Relaxed point defects in Ti5Al2C3 (R-3m)

Each is one defect in a periodic cell, named by the atoms that it adds and removes. Nearby atoms may have rearranged, and its site needn't be the most stable one. Unless it was free, the lattice is the bulk crystal's, which may come from another functional.

One interstitial Se atom (Al18C27SeTi45), relaxed in r2SCAN with the lattice free:
91
Lattice="4.6278 0.891 16.0543 0.0001 -7.1221 16.054 -0.0002 -1.782 -32.1085" pbc="T T T"
C 1.49 -2.669 -24.045
Ti 1.519 -4.461 -18.531
Ti 3.047 -1.724 -18.417
C 1.489 -2.669 -17.415
Ti 1.493 -6.201 -16.088
Ti 3.03 -3.545 -16.106
C 1.493 -4.434 -14.808
C 3.032 -1.77 -14.794
Ti 1.491 -2.66 -13.736
Al 1.509 -0.889 -11.456
Al 1.494 -6.214 -11.444
Al 3.046 -3.532 -11.443
Al 4.579 -0.895 -11.446
Ti 1.476 -8.016 -9.187
Ti 3.039 -5.296 -9.182
Ti 1.506 -2.654 -9.156
Ti 4.58 -2.664 -9.119
C 3.028 -7.103 -8.114
C 1.493 -4.43 -8.035
C 4.579 -4.429 -7.986
C 3.042 -1.777 -7.989
Ti 1.525 -6.234 -6.928
Ti 1.483 -0.822 -6.93
Ti 3.006 -3.576 -6.806
Ti 4.581 -0.866 -6.849
Al 3.285 -5.792 -4.652
Al 1.126 -4.772 -4.656
Al 1.494 -7.881 -4.649
Se 4.574 -2.703 -4.646
Al 1.466 -2.279 -4.649
Ti 3.011 -3.57 -2.476
Ti 1.523 -6.225 -2.371
Ti 4.581 -0.871 -2.438
Ti 1.484 -0.833 -2.366
Ti 4.579 -6.263 -2.322
C 4.579 -4.426 -1.366
C 3.043 -1.777 -1.361
C 3.029 -7.102 -1.263
C 1.494 -4.428 -1.324
Ti 1.501 -2.654 -0.052
Ti 4.58 -2.661 -0.076
Ti 1.484 -8.007 -0.031
Ti 4.58 -8.002 -0.004
Ti 3.039 -5.31 -0.032
C 3.039 -3.543 1.246
C 4.58 -0.879 1.249
C 1.493 -6.215 1.257
C 4.58 -6.211 1.267
C 1.5 -0.879 1.26
Ti 3.035 -7.104 2.33
Ti 1.494 -4.432 2.32
Ti 4.58 -4.428 2.32
Ti 3.041 -1.769 2.319
Al 3.038 -5.323 4.611
Al 4.58 -2.652 4.619
Al 1.485 -2.642 4.612
Al 3.024 0.001 4.598
Ti 3.056 -7.125 6.87
Ti 1.493 -4.406 6.874
Ti 4.58 -4.435 6.892
Ti 3.026 -1.764 6.898
C 1.505 -6.211 7.943
C 4.581 -6.224 8.026
C 3.038 -3.539 8.021
C 4.58 -0.866 7.991
Ti 3.011 -5.343 9.132
Ti 3.047 0.069 9.121
Ti 1.524 -2.685 9.249
Ti 4.58 -2.624 9.181
Al 3.038 -7.006 11.406
Al 1.251 -4.927 11.402
Al 3.375 -3.85 11.398
Al 3.044 -1.372 11.405
Ti 4.58 -2.628 13.637
Ti 3.012 -5.334 13.679
C 4.58 -6.221 14.718
C 3.037 -3.538 14.729
C 1.504 -6.21 14.789
C 4.58 -0.866 14.752
Ti 3.048 -7.116 16.021
Ti 4.58 -4.431 16.01
C 3.039 -5.324 17.311
C 4.58 -2.654 17.303
Ti 1.498 -6.213 18.384
Ti 4.58 -6.214 18.379
Ti 3.038 -3.541 18.374
Ti 4.58 -0.878 18.376
Al 4.58 -4.409 20.652
Ti 4.581 -6.223 22.878
Ti 4.579 -4.49 25.126
Al 4.573 -6.32 27.461
